Relaxed structures from a DFT study of Se on O's site in InGaZnO4 (P2/m)

They can include metastable forms and reference structures, such as a clean host or a free molecule. Learned potentials proposed many of the starting structures, and made any amorphous part.

A periodic cell (Ga24In24O95SeZn24, charge +5, net moment 1 μB), relaxed in HSE06:
168
Lattice="-6.6269 -7.6318 8.5523 -6.6422 7.5823 -8.6074 -3.3892 -9.5682 -8.6349" pbc="T T T"
O -9.947 -1.983 -14.953
Ga -8.405 -2.971 -14.645
O -9.971 -0.051 -12.869
O -6.649 -5.758 -12.752
O -8.326 -2.894 -12.759
O -8.33 2.751 -12.679
O -9.993 -5.719 -12.642
In -11.708 -4.717 -11.813
In -10.008 -1.935 -11.832
In -8.306 -4.779 -11.731
In -6.688 -1.966 -11.582
In -8.366 0.881 -11.647
O -11.842 -6.579 -10.704
O -10.027 -3.801 -10.665
O -8.419 -1.036 -10.665
O -8.198 -6.634 -10.607
O -6.711 -3.875 -10.622
O -6.716 1.849 -10.493
O -9.981 -7.709 -8.991
Ga -10.007 -3.854 -8.839
Ga -6.762 -9.557 -8.669
Ga -14.96 -6.789 -8.664
Zn -5.006 -6.753 -8.651
Zn -11.69 -6.725 -8.688
Zn -13.279 -3.876 -8.66
Zn -6.682 -3.928 -8.666
Zn -8.309 -0.961 -8.748
O -13.354 -7.851 -8.62
Ga -8.395 -6.74 -8.644
Ga -6.645 1.908 -8.582
Zn -10.09 -9.596 -8.55
Ga -4.999 -0.99 -8.519
O -6.656 3.805 -8.507
O -6.781 -7.684 -8.402
O -8.501 -4.831 -8.352
O -4.947 -4.808 -8.281
O -10.069 -2.003 -8.317
O -6.659 -1.93 -8.252
O -8.311 0.968 -8.29
Ga -13.382 -9.603 -8.16
O -11.486 -4.755 -8.199
O -6.905 -9.663 -6.612
O -14.952 -6.825 -6.556
O -8.546 -6.823 -6.575
O -9.97 -9.529 -6.458
O -11.568 -6.776 -6.472
O -5.027 -1.007 -6.453
O -6.668 1.912 -6.519
O -8.325 4.711 -6.498
O -4.959 -6.756 -6.387
O -6.63 -3.956 -6.434
O -13.252 -3.88 -6.431
O -3.383 -3.879 -6.435
O -10.034 2.017 -6.425
O -13.382 -9.633 -6.302
Ga -6.55 -2.095 -6.297
Zn -9.931 -1.931 -6.286
Ga -8.381 1.16 -6.349
Zn -5.08 -10.485 -6.194
Ga -3.316 -7.682 -6.207
Ga -4.971 -4.87 -6.2
Ga -11.648 -4.833 -6.169
O -8.211 -0.88 -6.187
O -4.936 4.762 -6.199
Zn -6.733 -7.689 -6.147
Zn -8.367 -4.865 -6.115
Zn -3.329 -1.944 -5.976
Zn -5.058 0.902 -6.02
Zn -6.651 3.809 -5.988
Zn -11.649 -10.595 -5.899
Ga -8.403 -10.5 -5.947
Ga -10.033 -7.696 -5.919
Zn -13.301 -7.628 -5.927
O -10.068 -3.816 -5.814
O -11.633 -1.105 -5.837
O -8.338 1.375 -4.393
O -6.774 -13.16 -4.328
O -4.979 -4.849 -4.268
O -6.455 -2.166 -4.339
O -5.064 -10.418 -4.197
O -6.716 -7.645 -4.152
O -11.833 -5.008 -4.24
In -7.534 -0.469 -4.193
O -9.94 -13.35 -4.056
O -8.406 -10.47 -4.113
O -10.01 -7.707 -4.085
O -8.244 -4.84 -4.074
O -11.592 -10.502 -3.996
O -13.284 -7.704 -4.018
O -3.332 -1.912 -4.001
O -11.491 0.963 -4.04
O -5.613 0.603 -3.769
O -9.504 -1.479 -3.61
In -11.792 -1.062 -3.56
In -10.081 -4.033 -3.479
In -9.958 2.129 -3.279
In -5.011 -6.71 -3.198
In -6.596 -3.935 -3.16
In -6.696 -9.527 -3.097
In -13.351 -3.925 -3.067
In -3.331 -3.88 -3.105
In -11.619 -12.432 -3.026
In -8.353 -12.374 -2.969
In -11.694 -6.763 -2.952
In -8.305 -6.724 -2.984
In -1.659 -0.973 -3.047
In -3.193 1.96 -3.028
In -10.001 -9.562 -2.868
In -4.835 -1.075 -2.743
In -6.653 2.132 -2.723
O -11.489 -2.868 -2.366
O -11.603 -14.35 -2.071
O -4.987 -8.596 -2.059
O -3.418 -5.785 -2.075
O -10.017 -5.726 -2.132
O -5.052 -3.04 -2.07
O -7.738 -0.366 -2.082
O -8.299 -14.318 -1.995
O -6.664 -11.405 -2.042
O -8.3 -8.609 -1.981
O -3.205 0.113 -1.998
O -9.988 -11.479 -1.901
O -11.684 -8.64 -1.886
O -6.629 -5.784 -1.933
O -1.699 -2.881 -1.937
Se -9.117 -1.347 -1.913
O -8.444 -2.898 -1.756
O -5.025 -0.87 -0.386
Zn -11.58 -2.91 -0.273
Ga -4.992 -8.594 -0.224
Zn -9.997 -5.757 -0.162
Zn -13.228 -0.092 -0.196
Zn -3.415 -5.669 -0.126
Zn -5.043 -2.859 -0.075
Ga -9.969 -11.5 0.038
Zn -8.305 -8.602 0.014
Ga -6.675 -5.792 0.016
Ga -1.667 -2.841 -0.014
O -9.906 -15.322 0.228
O -8.347 -12.486 0.151
O -10.023 -9.61 0.167
O -11.679 -6.734 0.154
O -6.714 -3.915 0.209
O -1.736 -0.942 0.178
O -5.061 -6.813 0.288
O -8.317 -6.63 0.342
O -3.304 -3.726 0.288
Ga -8.322 -3.037 0.324
O -8.423 -1.09 0.27
O -11.513 -1.014 0.258
O -6.484 -9.47 0.404
O -9.976 -3.871 0.411
O -5.004 -2.701 2.132
O -8.248 -8.574 2.227
O -6.696 -5.773 2.171
O -8.347 -2.95 2.254
Ga -6.647 -9.586 2.423
Ga -3.357 -3.679 2.358
Zn -8.31 -12.458 2.503
Ga -8.31 -6.691 2.478
Zn -4.996 -6.686 2.513
O -9.986 -5.779 2.476
Ga -10.002 -3.888 2.523
Zn -6.586 -3.868 2.641
O -6.839 -9.707 4.351
O -8.236 -6.684 4.409
In -6.572 -5.725 5.569
O -6.546 -7.725 6.422

A periodic cell (Ga24In24O95SeZn24, charge +6), relaxed in HSE06:
168
Lattice="-6.6269 -7.6318 8.5523 -6.6422 7.5823 -8.6074 -3.3892 -9.5682 -8.6349" pbc="T T T"
O -9.912 -2.011 -14.928
Ga -8.39 -2.951 -14.388
O -6.711 -5.73 -12.802
O -9.949 -0.129 -12.771
O -9.994 -5.731 -12.671
O -11.627 -2.887 -12.648
O -8.352 -2.934 -12.582
O -8.316 2.768 -12.588
In -11.659 -4.784 -11.638
In -10.009 -1.963 -11.567
In -8.339 0.875 -11.585
In -8.353 -4.848 -11.539
In -6.665 -1.948 -11.447
O -11.827 -6.816 -10.854
O -6.697 -3.914 -10.582
O -8.388 -1.008 -10.56
O -8.371 -6.757 -10.548
O -10.036 -3.864 -10.494
O -14.919 -7.535 -10.314
Zn -11.657 -6.715 -8.842
Zn -5.025 -6.737 -8.799
Ga -6.766 -9.573 -8.635
Ga -8.385 -6.739 -8.584
Ga -10.044 -3.901 -8.566
Zn -6.674 -3.895 -8.606
Zn -8.32 -0.992 -8.609
Ga -4.988 -0.99 -8.536
Ga -6.657 1.872 -8.54
O -6.739 -7.692 -8.449
O -10.012 -7.638 -8.371
Ga -14.966 -6.817 -8.361
O -8.423 -4.859 -8.41
O -6.691 3.778 -8.435
Zn -3.627 -9.508 -8.332
O -13.271 -7.711 -8.29
O -11.638 -4.838 -8.348
O -4.945 -4.847 -8.312
O -10.125 -1.956 -8.344
O -6.603 -1.927 -8.299
O -8.329 0.997 -8.224
Ga -13.148 -9.512 -8.072
O -6.732 -9.609 -6.511
O -8.414 -6.779 -6.488
O -10.058 -3.915 -6.479
O -3.343 -3.924 -6.5
O -5.018 -0.998 -6.464
O -8.334 4.726 -6.482
O -10.03 -9.533 -6.409
O -14.995 -6.787 -6.404
O -13.285 -3.89 -6.419
O -6.592 -3.852 -6.387
O -8.215 -0.968 -6.389
O -6.686 1.901 -6.44
O -4.917 4.9 -6.44
O -13.415 -9.69 -6.275
O -11.601 -6.677 -6.26
Ga -8.377 -10.46 -6.218
O -4.965 -6.697 -6.216
Ga -4.974 -4.821 -6.195
Zn -9.89 -1.991 -6.22
Ga -6.595 -1.965 -6.212
Ga -8.253 0.914 -6.218
Ga -10.016 -7.657 -6.126
Zn -6.689 -7.666 -6.122
Ga -3.368 -7.645 -6.057
Ga -11.654 -4.819 -6.126
Zn -8.327 -4.835 -6.094
Zn -3.358 -1.98 -6.077
O -11.734 -1.096 -6.065
Zn -4.973 0.944 -6.054
Zn -5.095 -10.537 -5.97
O -9.914 1.931 -6.038
Zn -6.624 3.829 -6.018
Zn -11.581 -10.588 -5.852
Zn -13.273 -7.605 -5.887
O -6.751 -13.161 -4.28
O -8.378 -10.384 -4.269
O -6.566 -1.991 -4.273
O -10.015 -7.664 -4.186
O -4.978 -4.78 -4.246
O -11.661 -4.745 -4.168
O -8.231 0.798 -4.24
O -9.91 -13.268 -4.097
O -6.682 -7.648 -4.135
O -8.304 -4.792 -4.113
O -9.765 -1.973 -4.142
O -3.383 -1.993 -4.097
O -4.976 0.941 -4.073
O -11.648 -10.503 -3.962
O -13.287 -7.699 -3.975
O -11.548 0.835 -3.961
In -11.69 -1.345 -3.93
In -9.807 2.027 -3.707
In -5.004 -6.701 -3.26
In -8.356 -12.203 -3.197
In -6.623 -3.874 -3.164
In -8.126 -1.093 -3.203
In -6.693 -9.512 -3.118
In -8.341 -6.711 -3.146
In -9.936 -3.874 -3.051
In -3.38 -3.869 -3.06
In -1.817 -1.064 -3.052
In -4.982 -0.992 -3.087
In -6.616 1.885 -3.064
In -11.661 -12.434 -3.027
In -10.002 -9.509 -2.998
In -11.634 -6.694 -3.045
In -13.333 -3.908 -3.003
In -3.361 1.885 -3.048
O -11.617 -14.441 -2.241
O -11.646 -2.732 -2.201
O -6.727 -11.431 -2.099
O -9.972 -5.756 -2.054
O -6.624 -5.766 -2.056
O -3.435 -5.793 -2.083
O -5.042 -2.914 -2.057
O -6.679 -0.052 -2.106
O -9.969 -11.468 -1.979
O -8.321 -8.578 -2.05
O -5.035 -8.539 -2.004
O -8.254 -2.9 -1.98
O -11.623 -8.575 -1.909
O -13.297 -5.774 -1.915
O -1.721 -2.886 -1.903
O -3.346 -0.033 -1.94
Se -11.473 0.333 -1.759
Ga -5.035 -8.594 -0.166
Ga -6.66 -5.738 -0.224
Zn -3.367 -5.736 -0.171
Zn -11.618 -2.985 -0.229
Zn -6.69 -11.51 -0.109
Zn -8.335 -8.592 -0.085
Zn -9.953 -5.747 -0.068
Zn -5.016 -2.86 -0.098
O -11.488 -0.382 -0.141
Zn -6.648 0.013 -0.118
O -8.374 -12.587 -0.023
Ga -9.972 -11.535 -0.039
Ga -8.318 -2.887 -0.044
Ga -1.695 -2.885 0.029
O -8.422 -0.973 -0.03
O -1.769 -1.003 0.124
O -10.016 -9.642 0.151
O -11.67 -6.722 0.209
O -9.931 -3.772 0.235
O -6.563 -9.508 0.33
O -5.105 -6.734 0.326
O -6.721 -3.933 0.259
O -4.975 -0.921 0.3
O -9.997 -15.245 0.403
O -8.17 -6.609 0.37
O -3.308 -3.843 0.358
O -8.351 -2.83 2.089
O -8.305 -8.572 2.158
O -9.888 -5.652 2.228
O -4.954 -2.776 2.231
Ga -6.751 -9.6 2.311
Ga -8.327 -6.7 2.403
Zn -5.011 -6.677 2.385
Ga -3.336 -3.718 2.366
Ga -9.942 -3.776 2.457
Zn -6.644 -3.779 2.462
Zn -8.321 -12.413 2.636
O -6.717 -5.762 2.685
O -6.918 -9.664 4.336
O -8.429 -6.866 4.397
In -6.796 -5.702 4.994
O -6.473 -7.565 6.583

A periodic cell (Ga24In24O95SeZn24, charge +3, net moment 1 μB), relaxed in HSE06:
168
Lattice="-6.6269 -7.6318 8.5523 -6.6422 7.5823 -8.6074 -3.3892 -9.5682 -8.6349" pbc="T T T"
O -9.872 -1.985 -15.057
Ga -8.391 -2.947 -14.45
O -6.735 -5.73 -12.802
O -9.978 -0.117 -12.823
O -9.982 -5.741 -12.678
O -11.609 -2.891 -12.725
O -8.342 2.761 -12.655
O -8.362 -2.93 -12.634
In -11.656 -4.782 -11.689
In -8.36 -4.854 -11.553
In -10.015 -1.962 -11.626
In -8.358 0.871 -11.637
In -6.676 -1.949 -11.497
O -11.746 -6.754 -10.769
O -8.367 -6.768 -10.555
O -6.711 -3.892 -10.604
O -8.399 -1.013 -10.595
O -10.035 -3.852 -10.515
O -6.693 1.816 -10.504
Zn -11.65 -6.732 -8.774
Ga -14.968 -6.743 -8.696
Zn -5.045 -6.707 -8.697
Ga -6.753 -9.579 -8.63
Zn -3.541 -9.501 -8.579
Ga -8.377 -6.748 -8.6
Ga -10.031 -3.906 -8.583
Zn -6.686 -3.878 -8.621
Zn -8.328 -0.98 -8.63
Ga -6.68 1.86 -8.57
Ga -8.331 4.69 -8.586
Ga -5.01 -0.987 -8.541
O -13.343 -7.723 -8.4
O -9.985 -7.664 -8.354
O -6.751 -7.706 -8.401
O -8.414 -4.868 -8.446
O -6.688 3.749 -8.416
O -11.633 -4.829 -8.331
O -4.965 -4.793 -8.274
O -10.111 -1.969 -8.347
O -6.625 -1.918 -8.288
O -8.309 0.971 -8.243
Ga -13.186 -9.527 -8.146
O -6.754 -9.61 -6.456
O -14.993 -6.781 -6.487
O -8.411 -6.763 -6.475
O -10.035 -3.941 -6.496
O -8.324 4.7 -6.484
O -9.989 -9.552 -6.372
O -13.262 -3.877 -6.409
O -3.39 -3.868 -6.438
O -6.619 -3.839 -6.367
O -5.034 -1.003 -6.447
O -6.709 1.874 -6.398
O -4.924 4.872 -6.395
O -13.421 -9.67 -6.327
O -11.603 -6.727 -6.344
O -4.944 -6.695 -6.321
O -8.227 -0.946 -6.343
Ga -8.364 -10.512 -6.173
Ga -11.649 -4.845 -6.171
Ga -4.991 -4.802 -6.16
Zn -9.909 -1.999 -6.218
Ga -6.619 -1.953 -6.171
Ga -8.303 0.939 -6.159
O -9.921 1.922 -6.197
Zn -5.052 -10.528 -6.084
Ga -9.996 -7.678 -6.123
Zn -6.686 -7.665 -6.104
Ga -3.322 -7.635 -6.145
Zn -4.99 0.942 -6.05
Zn -13.318 -7.597 -5.956
Zn -8.323 -4.838 -6.048
Zn -3.347 -1.936 -6.03
O -11.723 -1.101 -6.034
Zn -6.623 3.809 -6.032
Zn -11.591 -10.587 -5.919
O -6.694 -13.203 -4.291
O -8.386 -10.502 -4.228
O -9.996 -7.686 -4.188
O -11.66 -4.851 -4.239
O -5.008 -4.793 -4.216
O -9.777 -2.064 -4.194
O -6.589 -1.988 -4.234
O -8.362 0.866 -4.166
O -10.008 -13.35 -4.118
O -6.668 -7.644 -4.117
O -8.273 -4.83 -4.069
O -3.332 -1.925 -4.053
O -4.976 0.94 -4.065
O -11.661 -10.504 -4.009
O -13.298 -7.713 -4.028
O -11.579 0.915 -4.047
In -11.688 -1.323 -3.861
In -9.941 2.075 -3.358
In -6.698 -9.563 -3.173
In -5.013 -6.694 -3.178
In -8.204 -1.073 -3.217
In -11.679 -12.439 -3.073
In -8.373 -12.365 -3.09
In -11.641 -6.728 -3.075
In -8.316 -6.732 -3.062
In -13.351 -3.953 -3.072
In -9.953 -3.924 -3.089
In -6.639 -3.878 -3.058
In -3.358 -3.842 -3.07
In -4.979 -0.983 -3.066
In -6.638 1.881 -3.069
In -3.326 1.894 -3.081
In -9.995 -9.558 -3.027
In -1.72 -0.982 -3.012
O -11.672 -2.98 -2.241
O -11.713 -14.361 -2.126
O -6.692 -11.43 -2.099
O -8.314 -8.638 -2.068
O -9.994 -5.797 -2.068
O -3.41 -5.779 -2.078
O -5.021 -2.903 -2.057
O -6.702 -0.06 -2.113
O -8.305 -14.273 -2.042
O -10.007 -11.476 -1.962
O -5.032 -8.583 -2.025
O -8.307 -2.874 -1.976
O -11.634 -8.601 -1.925
O -6.622 -5.779 -1.942
O -1.707 -2.891 -1.906
O -3.34 -0.004 -1.933
Se -11.123 -0.052 -1.785
Zn -11.613 -2.983 -0.269
Ga -5.023 -8.597 -0.18
O -11.355 -0.883 -0.167
Zn -6.675 -11.469 -0.118
Zn -8.333 -8.596 -0.091
Zn -9.977 -5.752 -0.082
Zn -3.364 -5.74 -0.127
Zn -5.009 -2.874 -0.078
Zn -6.622 -0.007 -0.124
Ga -9.999 -11.488 -0.021
Ga -6.674 -5.753 -0.013
Ga -8.325 -2.887 -0.035
O -8.382 -12.464 0.145
O -8.358 -0.977 0.095
O -10.03 -9.609 0.159
O -11.697 -6.727 0.206
O -6.728 -3.873 0.183
O -1.764 -1.001 0.223
O -9.93 -15.224 0.257
O -6.556 -9.491 0.342
O -5.052 -6.783 0.291
O -8.268 -6.659 0.296
O -9.93 -3.795 0.262
O -3.3 -3.827 0.334
O -4.952 -0.93 0.299
O -8.355 -2.86 2.115
O -8.289 -8.552 2.192
O -6.692 -5.752 2.164
O -4.946 -2.816 2.228
Ga -6.732 -9.588 2.344
O -9.898 -5.67 2.253
Ga -8.299 -6.673 2.444
Ga -9.951 -3.791 2.447
Ga -3.317 -3.76 2.398
Zn -8.33 -12.428 2.518
Zn -4.993 -6.669 2.474
Zn -6.649 -3.813 2.529
O -6.896 -9.681 4.334
O -8.284 -6.711 4.392
In -6.651 -5.688 5.502
O -6.754 -7.566 6.605

A periodic cell (Ga24In24O95SeZn24, charge +2), relaxed in HSE06:
168
Lattice="-6.6269 -7.6318 8.5523 -6.6422 7.5823 -8.6074 -3.3892 -9.5682 -8.6349" pbc="T T T"
O -9.844 -2 -15.052
Ga -8.371 -2.942 -14.443
O -6.76 -5.744 -12.794
O -9.987 -0.128 -12.818
O -9.986 -5.75 -12.682
O -11.612 -2.901 -12.726
O -8.35 2.756 -12.654
O -8.36 -2.946 -12.625
In -11.667 -4.799 -11.702
In -10.018 -1.973 -11.626
In -8.364 0.871 -11.625
In -8.37 -4.864 -11.539
In -6.672 -1.957 -11.519
O -11.747 -6.753 -10.758
O -6.704 -3.901 -10.609
O -8.396 -1.025 -10.599
O -8.385 -6.782 -10.55
O -10.042 -3.858 -10.511
O -6.697 1.836 -10.511
Zn -11.638 -6.72 -8.774
Ga -14.98 -6.752 -8.663
Zn -5.03 -6.734 -8.699
Ga -6.708 -9.584 -8.628
Ga -8.378 -6.755 -8.596
Ga -10.032 -3.898 -8.573
Zn -6.684 -3.893 -8.626
Zn -8.342 -0.992 -8.628
Ga -5.023 -0.989 -8.551
Ga -6.686 1.866 -8.58
O -8.418 -4.873 -8.454
O -6.75 -7.71 -8.402
O -6.683 3.757 -8.403
O -13.326 -7.665 -8.309
O -9.985 -7.672 -8.338
O -11.629 -4.825 -8.32
O -4.965 -4.814 -8.28
O -10.12 -1.968 -8.339
O -6.634 -1.931 -8.289
O -8.294 0.954 -8.264
Ga -13.105 -9.475 -8.087
O -6.714 -9.618 -6.463
O -15.03 -6.778 -6.487
O -8.399 -6.756 -6.47
O -10.033 -3.932 -6.492
O -5.049 -1.005 -6.455
O -8.327 4.714 -6.48
O -13.269 -3.886 -6.415
O -6.618 -3.853 -6.374
O -3.405 -3.871 -6.437
O -6.725 1.872 -6.393
O -4.922 4.88 -6.409
O -13.409 -9.652 -6.284
O -9.931 -9.539 -6.317
O -11.585 -6.715 -6.308
O -4.937 -6.713 -6.337
O -8.244 -0.956 -6.334
O -9.91 1.923 -6.299
Ga -8.326 -10.517 -6.164
Ga -3.33 -7.681 -6.154
Ga -11.646 -4.834 -6.159
Ga -4.993 -4.819 -6.158
Zn -9.973 -1.98 -6.163
Ga -6.632 -1.963 -6.183
Ga -8.316 0.93 -6.153
Zn -4.993 -10.51 -6.107
Ga -9.982 -7.672 -6.103
Zn -6.681 -7.672 -6.097
Zn -5.012 0.936 -6.052
Zn -11.547 -10.614 -5.956
Zn -13.326 -7.565 -5.957
Zn -8.329 -4.831 -6.033
Zn -3.359 -1.936 -6.039
O -11.757 -1.075 -6.02
Zn -6.628 3.811 -6.039
O -6.701 -13.257 -4.274
O -8.364 -10.52 -4.217
O -9.993 -7.675 -4.167
O -11.671 -4.836 -4.226
O -5.016 -4.812 -4.213
O -9.882 -2.022 -4.18
O -6.593 -2.009 -4.245
O -8.398 0.863 -4.16
O -10.004 -13.363 -4.101
O -6.679 -7.645 -4.11
O -8.298 -4.813 -4.059
O -3.356 -1.935 -4.062
O -5 0.932 -4.067
O -11.654 -10.516 -4.028
O -13.305 -7.701 -4.027
In -11.815 -1.11 -3.712
In -10.009 2.031 -3.268
In -6.698 -9.571 -3.163
In -5.017 -6.707 -3.163
In -8.21 -1.114 -3.241
In -11.68 -12.456 -3.086
In -8.375 -12.39 -3.075
In -11.648 -6.715 -3.072
In -13.352 -3.924 -3.084
In -9.993 -3.867 -3.089
In -3.363 -3.852 -3.062
In -4.991 -0.99 -3.064
In -6.668 1.865 -3.073
In -3.345 1.885 -3.082
In -9.994 -9.566 -3.042
In -8.331 -6.718 -3.044
In -6.646 -3.894 -3.045
In -1.747 -0.982 -3.038
O -11.709 -2.917 -2.212
O -11.715 -14.386 -2.131
O -6.696 -11.448 -2.092
O -8.323 -8.642 -2.068
O -10.015 -5.76 -2.07
O -3.416 -5.786 -2.062
O -5.025 -2.91 -2.06
O -6.704 -0.08 -2.108
O -8.338 -14.302 -1.997
O -10.012 -11.48 -1.965
O -5.037 -8.597 -2.019
O -8.283 -2.902 -1.959
O -11.64 -8.606 -1.935
O -6.631 -5.79 -1.937
O -1.723 -2.899 -1.913
O -3.355 -0.009 -1.933
Se -10.361 -0.256 -1.79
Zn -11.608 -2.939 -0.253
Ga -5.033 -8.601 -0.168
O -11.25 -0.786 -0.235
Zn -6.679 -11.476 -0.105
Zn -8.341 -8.607 -0.087
Zn -9.997 -5.73 -0.086
Zn -3.356 -5.731 -0.094
Zn -4.999 -2.873 -0.077
Zn -6.584 -0.014 -0.128
Ga -10.008 -11.494 -0.026
Ga -6.692 -5.753 0
Ga -8.304 -2.885 -0.019
Ga -1.678 -2.872 0.011
O -9.926 -15.29 0.222
O -8.394 -12.464 0.152
O -10.047 -9.616 0.156
O -11.711 -6.73 0.193
O -6.712 -3.868 0.179
O -1.681 -0.971 0.184
O -6.565 -9.5 0.342
O -5.062 -6.783 0.273
O -8.298 -6.664 0.267
O -9.924 -3.767 0.262
O -3.288 -3.801 0.322
O -8.255 -1 0.334
O -4.915 -0.932 0.31
O -6.731 -5.75 2.106
O -8.302 -8.558 2.175
O -9.936 -5.672 2.219
O -8.347 -2.92 2.17
O -4.935 -2.823 2.243
Ga -6.726 -9.587 2.368
Ga -8.33 -6.674 2.422
Zn -5.009 -6.657 2.438
Ga -3.306 -3.768 2.411
Zn -8.343 -12.424 2.523
Ga -9.96 -3.8 2.454
Zn -6.632 -3.835 2.552
O -6.907 -9.694 4.317
O -8.342 -6.694 4.349
O -4.994 -6.561 4.425
In -6.655 -5.732 5.496
O -6.689 -7.686 6.381
Zn -6.645 -7.599 8.34

A periodic cell (Ga24In24O95SeZn24, charge +3, net moment 1 μB), relaxed in HSE06:
168
Lattice="-6.6269 -7.6318 8.5523 -6.6422 7.5823 -8.6074 -3.3892 -9.5682 -8.6349" pbc="T T T"
O -9.959 -1.93 -14.893
O -13.348 -5.83 -12.828
O -8.323 -2.85 -12.76
O -10.11 -5.839 -12.744
O -11.608 -2.957 -12.66
O -8.332 2.844 -12.67
In -8.377 -4.895 -12.233
In -11.717 -4.883 -11.695
In -10.014 -1.925 -11.724
In -8.346 0.937 -11.693
In -6.703 -1.848 -11.556
O -8.384 -6.872 -10.68
O -11.703 -6.789 -10.698
O -8.419 -0.982 -10.688
O -7.166 -4.17 -10.577
O -10.024 -3.894 -10.494
Se -8.02 -4.541 -9.095
Ga -8.339 -7.007 -8.786
O -6.553 -1.775 -8.8
Zn -11.691 -6.761 -8.725
Zn -5.026 -6.727 -8.675
Zn -8.333 -0.965 -8.688
Ga -13.371 -9.619 -8.617
O -4.905 -4.772 -8.578
Ga -10.347 -3.639 -8.619
Ga -6.662 1.855 -8.621
Ga -8.31 4.695 -8.57
O -6.709 -7.786 -8.42
O -13.403 -7.743 -8.431
O -10.121 -1.84 -8.409
O -9.976 -7.709 -8.324
O -11.726 -4.794 -8.33
O -8.259 0.948 -8.287
O -6.677 3.736 -8.336
Zn -6.111 -3.439 -8.165
O -9.962 -3.917 -6.653
O -8.374 -6.618 -6.636
O -13.358 -9.612 -6.464
O -15.026 -6.75 -6.49
O -5.121 -1.084 -6.477
O -6.73 -9.589 -6.428
O -11.589 -6.682 -6.411
O -4.975 -6.601 -6.374
O -3.46 -3.877 -6.449
O -13.252 -3.827 -6.357
O -11.706 -1.034 -6.431
O -8.201 -1.014 -6.399
O -6.686 1.803 -6.421
O -8.356 4.698 -6.423
O -9.98 -9.55 -6.302
O -6.548 -3.755 -6.276
O -9.902 1.868 -6.336
Ga -14.966 -10.511 -6.196
Ga -8.339 -10.522 -6.174
Ga -9.962 -7.636 -6.223
Ga -11.648 -4.812 -6.209
Zn -5.026 -10.522 -6.058
Zn -13.319 -7.669 -6.105
Zn -6.696 -7.634 -6.096
Ga -3.357 -7.625 -6.146
Zn -9.981 -1.924 -6.077
Ga -8.29 0.904 -6.142
Zn -4.983 0.882 -6.068
Zn -6.67 3.741 -6.133
Zn -11.695 -10.537 -5.999
Zn -3.373 -1.938 -6.015
O -4.908 4.772 -6.022
Zn -8.314 -4.792 -5.938
Ga -4.944 -4.807 -5.894
Ga -6.65 -1.866 -5.835
O -13.215 -13.451 -4.253
O -9.932 -7.623 -4.295
O -11.592 -4.776 -4.286
O -8.344 -10.536 -4.242
O -3.392 -7.603 -4.206
O -13.303 -1.969 -4.215
O -8.325 0.847 -4.193
O -9.976 -13.419 -4.104
O -13.29 -7.635 -4.117
O -6.654 -7.618 -4.113
O -5.031 -4.775 -4.056
O -9.923 -1.951 -4.107
O -11.596 0.908 -4.081
O -4.966 0.852 -4.087
O -8.261 -4.761 -4.039
O -6.678 -1.965 -4.018
O -3.338 -1.941 -4.028
O -11.799 -10.608 -3.948
In -9.976 -9.567 -3.187
In -11.612 -6.669 -3.194
In -11.601 -12.527 -3.055
In -8.333 -12.451 -3.133
In -6.683 -9.561 -3.127
In -8.319 -6.714 -3.065
In -13.293 -3.868 -3.139
In -9.969 -3.844 -3.08
In -11.633 -1.012 -3.129
In -9.968 1.841 -3.062
In -6.663 1.804 -3.108
In -3.309 1.821 -3.09
In -5.022 -6.704 -3.019
In -3.324 -3.819 -2.964
In -8.348 -0.995 -2.962
In -4.969 -0.989 -2.962
In -1.667 -0.991 -3.035
In -6.67 -3.851 -2.872
O -11.703 -14.411 -2.113
O -9.95 -11.455 -2.053
O -6.711 -11.477 -2.113
O -8.349 -8.637 -2.117
O -11.524 -8.532 -2.106
O -9.998 -5.751 -2.105
O -11.653 -2.924 -2.124
O -8.357 -14.341 -1.97
O -5.041 -8.606 -1.969
O -13.27 -5.754 -2.005
O -3.36 -5.759 -2.038
O -4.999 -2.895 -1.97
O -6.674 -0.057 -2.023
O -6.683 -5.778 -1.909
O -8.364 -2.906 -1.888
O -1.643 -2.883 -1.898
O -10.007 -0.06 -1.927
O -3.303 -0.054 -1.902
Ga -11.567 -8.523 -0.177
Zn -11.634 -2.9 -0.184
Ga -9.941 -11.472 -0.123
Zn -6.764 -11.428 -0.139
Zn -8.339 -8.599 -0.129
Zn -9.959 -5.721 -0.122
Zn -3.332 -5.733 -0.058
Zn -13.258 -0.064 -0.104
Ga -8.365 -14.35 -0.035
Ga -5.101 -8.511 -0.027
Ga -6.703 -5.74 0.041
Zn -4.987 -2.893 0.012
Zn -6.668 -0.088 -0.049
Ga -3.29 -0.088 0.036
O -10.053 -9.6 0.134
Ga -8.339 -2.883 0.054
O -8.397 -12.46 0.171
O -11.656 -6.706 0.173
O -5.076 -6.675 0.203
O -6.734 -3.864 0.188
O -8.38 -1.014 0.194
O -9.96 -15.283 0.286
O -6.637 -9.511 0.283
O -8.296 -6.679 0.294
O -3.264 -3.805 0.331
O -1.684 -1.015 0.253
O -9.965 -3.794 0.367
O -11.568 -1.017 0.37
O -4.93 -0.933 0.36
O -6.711 -5.771 2.148
O -8.288 -8.591 2.243
O -8.318 -2.884 2.162
O -9.9 -5.733 2.272
O -4.914 -2.85 2.267
Ga -9.898 -3.857 2.415
Zn -8.335 -12.396 2.502
Ga -6.664 -9.535 2.455
Ga -8.3 -6.713 2.459
Zn -4.991 -6.674 2.549
Ga -3.299 -3.829 2.471
Zn -6.627 -3.839 2.558
O -8.28 -6.732 4.398
In -6.62 -5.767 5.538
O -6.642 -7.677 6.531
